Trigonal Sc2GeTe from first principles

This crystal was derived from Sc2GeTe (P63/mmc; itself a constructed crystal) by rearranging the Ge and Te atoms into a pattern of space group P3m1.

VASP relaxed the cell in r2SCAN, with PBE PAW potentials (Sc_sv, Ge_d, Te), a 500 eV cutoff, Gaussian smearing of 0.1 eV. That geometry also served for the hybrid HSE06 (VASP). A copy was also relaxed with PBEsol (VASP).

Computing times, on virtual CPUs of a shared AMD EPYC server
Method | k-points | One run
r2SCAN (VASP) | 9×9×1 | 4.9 min on 8 CPUs
PBEsol (VASP) | 9×9×1 | 3.7 min on 4 CPUs
HSE06 (VASP) | 8×8×1 | 42 min on 16 CPUs
One run is the wall time to compute the 16-atom cell from scratch, at fixed geometry with those k-points, plus any analysis of its bands, orbitals and charges, which differs between methods. HSE06 (VASP) takes its exact exchange from every second k-point along each axis.

HSE06 tends to make a metal's bands too wide and its moments too large, so a GGA is often nearer to measurement. The density of states is a broadened average over interpolated bands, and can be 20% or more from the value at the Fermi level itself.

The crystal is trigonal (P3m1). Its primitive cell in POSCAR format:
Sc2GeTe
1.0
4.0037 0 0
-2.0018 3.4673 0
0 0 27.5255
Sc Ge Te
8 4 4
Direct
0.3333 0.6667 0.316
0.3333 0.6667 0.8155
0.6667 0.3333 0.1788
0.6667 0.3333 0.6811
0.6667 0.3333 0.0585
0.6667 0.3333 0.5674
0.3333 0.6667 0.4302
0.3333 0.6667 0.9533
0 0 0.0026
0.3333 0.6667 0.1214
0.3333 0.6667 0.6247
0.6667 0.3333 0.3734
0 0 0.4991
0 0 0.2476
0 0 0.7502
0.6667 0.3333 0.8801

Property | Method and value
Formation energy (eV/atom) | r2SCAN gives −1.085, PBEsol gives −0.964
Volume per atom (Å³) | r2SCAN gives 23.88, PBEsol gives 22.88
Density of states within 0.4 eV of E_F (states/eV per atom) | r2SCAN gives 0.36, HSE06 gives 0.24, PBEsol gives 0.45

It has no band gap in r2SCAN, and the states at the Fermi level are mainly Sc d. It has none in HSE06 either.

At 0 K, the machine-learned potential MACE-MPA-0 finds no imaginary vibration in a supercell of 64 atoms. In r2SCAN another ordering, of space group P63/mmc, lies 134 meV/atom lower.